Relaxed structures from a DFT study of a free-standing (111) film of 8 cation layers cut from polar orthorhombic (Pca21) ZrO2; polar axis c, with 1 × (F⁻ added on the positive face and O replaced by F on the negative face) per 46 Å² cell

They can include metastable forms, forms that only their symmetry keeps from distorting, and reference structures, such as a clean host or a free molecule. Many lattices were held, and may come from another functional. Learned potentials proposed many of the starting structures, and made any amorphous part.

A film (2 F, 63 O and 32 Zr atoms), relaxed in r2SCAN+rVV10:
97
Lattice="7.1749 0 0 3.5716 6.3778 0 0 0 37.3" pbc="T T F"
F 5.798 4.591 6.99
O 8.767 5.734 7.438
O 0.749 0.303 7.457
O 3.681 2.557 7.601
Zr 3.596 4.913 8.102
Zr 5.271 1.302 8.337
Zr 1.85 1.716 8.346
O 6.933 2.586 8.34
Zr 7.224 4.661 8.457
O 3.376 0.305 8.991
O 9.126 3.749 9.122
O 5.049 4.688 9.444
O 6.356 0.005 9.623
O 4.661 2.061 10.278
O 1.595 1.432 10.368
O 7.267 4.635 10.649
Zr 3.496 0.451 11.141
Zr 5.375 3.709 11.249
Zr 8.862 3.382 11.309
Zr 7.196 0.226 11.431
O 3.356 4.494 11.572
O 6.989 2.297 11.949
O 5.492 5.789 12.119
O 5.165 0.181 12.25
O 2.868 2.009 12.491
O 8.214 4.074 13.272
O 5.184 3.444 13.353
O 7.261 0.277 13.682
Zr 7.054 2.464 14.091
Zr 8.964 5.721 14.205
Zr 5.257 5.384 14.286
O 3.377 0.132 14.437
Zr 3.592 2.261 14.384
O 3.378 4.313 14.927
O 5.461 1.432 15.062
O 1.579 2.177 15.187
O 6.443 4.035 15.471
O 8.757 5.473 16.312
O 4.638 6.078 16.253
O 3.657 2.295 16.643
Zr 3.452 4.484 17.063
Zr 5.255 1.026 17.245
Zr 1.788 1.369 17.163
Zr 7.162 4.285 17.35
O 6.953 2.145 17.379
O 6.953 6.334 17.893
O 9.029 3.453 18.024
O 5.152 4.188 18.157
O 10.015 6.055 18.435
O 4.646 1.716 19.216
O 1.581 1.117 19.275
O 7.228 4.312 19.612
Zr 3.453 0.127 20.027
Zr 5.359 3.386 20.129
Zr 8.826 3.046 20.214
O 3.35 4.164 20.339
Zr 3.556 6.304 20.314
O 6.954 1.974 20.863
O 5.424 5.475 20.988
O 8.723 6.206 21.124
O 2.847 1.696 21.396
O 5.15 3.14 22.241
O 8.223 3.735 22.184
O 3.621 6.326 22.583
Zr 7.023 2.142 22.997
Zr 8.925 5.412 23.102
Zr 5.222 5.063 23.167
Zr 3.555 1.943 23.281
O 6.921 6.181 23.304
O 3.346 3.993 23.832
O 5.417 1.126 23.956
O 1.548 1.834 24.082
O 6.437 3.724 24.35
O 8.743 5.183 25.228
O 4.646 5.723 25.152
O 3.611 1.971 25.55
Zr 3.419 4.17 25.952
Zr 1.753 1.029 26.065
Zr 5.207 0.733 26.191
Zr 7.131 3.987 26.227
O 6.925 1.823 26.258
O 6.913 6.001 26.815
O 1.804 3.156 26.907
O 5.134 3.789 27.033
O 10.061 5.743 27.338
O 4.598 1.386 28.146
O 1.57 0.868 28.152
O 7.199 4.029 28.507
Zr 1.547 2.696 29.011
Zr 5.296 3.146 28.988
Zr 6.984 6.146 29.004
Zr 10.553 6.052 29.25
O 3.28 3.722 29.288
O 6.875 1.804 29.75
O 5.251 5.19 29.767
O 8.698 5.784 29.966
F 2.734 1.349 30.31

A film (2 F, 63 O and 32 Zr atoms), relaxed in r2SCAN+rVV10:
97
Lattice="7.1749 0 0 3.5716 6.3778 0 0 0 37.4" pbc="T T F"
F 8.384 3.34 6.982
O 0.961 0.113 7.502
O 8.783 5.845 7.585
O 3.676 2.6 7.765
Zr 1.766 1.75 8.331
Zr 3.468 4.944 8.284
Zr 5.149 1.36 8.516
O 6.828 2.532 8.62
Zr 7.348 4.589 8.617
O 3.36 0.257 9.107
O 5.164 4.538 9.342
O 9.122 3.786 9.361
O 9.994 6.372 9.723
O 1.581 1.444 10.443
O 4.596 2.046 10.453
O 7.268 4.644 10.779
Zr 3.451 0.441 11.24
Zr 5.376 3.724 11.31
Zr 8.869 3.356 11.452
Zr 7.183 0.257 11.551
O 3.384 4.489 11.623
O 6.964 2.31 12.059
O 5.459 5.783 12.201
O 5.151 0.164 12.348
O 2.816 1.992 12.626
O 5.163 3.442 13.444
O 8.205 4.07 13.397
O 7.248 0.281 13.793
Zr 7.029 2.469 14.203
Zr 8.942 5.73 14.309
Zr 5.234 5.373 14.389
O 3.354 0.125 14.538
Zr 3.571 2.262 14.498
O 3.36 4.313 15.032
O 5.437 1.43 15.17
O 1.553 2.181 15.306
O 6.411 4.029 15.581
O 8.733 5.469 16.419
O 4.617 6.073 16.359
O 3.635 2.291 16.751
Zr 3.429 4.482 17.17
Zr 1.764 1.365 17.27
Zr 5.232 1.022 17.355
O 6.928 2.142 17.49
Zr 7.14 4.281 17.459
O 6.93 6.33 18.001
O 9.007 3.45 18.133
O 5.127 4.184 18.265
O 9.993 6.051 18.542
O 4.623 1.711 19.324
O 1.557 1.113 19.383
O 7.203 4.308 19.72
Zr 3.428 0.123 20.135
Zr 5.335 3.382 20.237
Zr 8.802 3.042 20.322
O 3.326 4.16 20.449
Zr 3.532 6.3 20.423
O 6.929 1.97 20.972
O 5.4 5.471 21.096
O 8.698 6.201 21.232
O 2.822 1.692 21.505
O 5.126 3.135 22.349
O 8.199 3.731 22.292
O 3.596 6.321 22.691
Zr 6.998 2.137 23.105
Zr 8.901 5.407 23.21
Zr 5.198 5.058 23.276
Zr 3.53 1.939 23.39
O 6.897 6.177 23.412
O 3.321 3.988 23.941
O 5.392 1.122 24.065
O 1.523 1.829 24.191
O 6.413 3.719 24.458
O 8.719 5.179 25.337
O 4.622 5.718 25.261
O 3.586 1.967 25.658
Zr 3.394 4.165 26.061
Zr 1.728 1.024 26.174
Zr 5.183 0.73 26.299
Zr 7.106 3.982 26.335
O 6.9 1.818 26.366
O 6.888 5.996 26.924
O 1.779 3.151 27.015
O 5.109 3.784 27.141
O 10.036 5.739 27.447
O 1.545 0.862 28.26
O 4.573 1.38 28.255
O 7.174 4.024 28.616
Zr 1.522 2.691 29.119
Zr 5.271 3.141 29.097
Zr 6.96 6.141 29.113
O 3.254 3.716 29.396
Zr 10.528 6.047 29.359
O 6.849 1.799 29.857
O 5.226 5.184 29.876
O 8.673 5.779 30.075
F 2.709 1.344 30.418
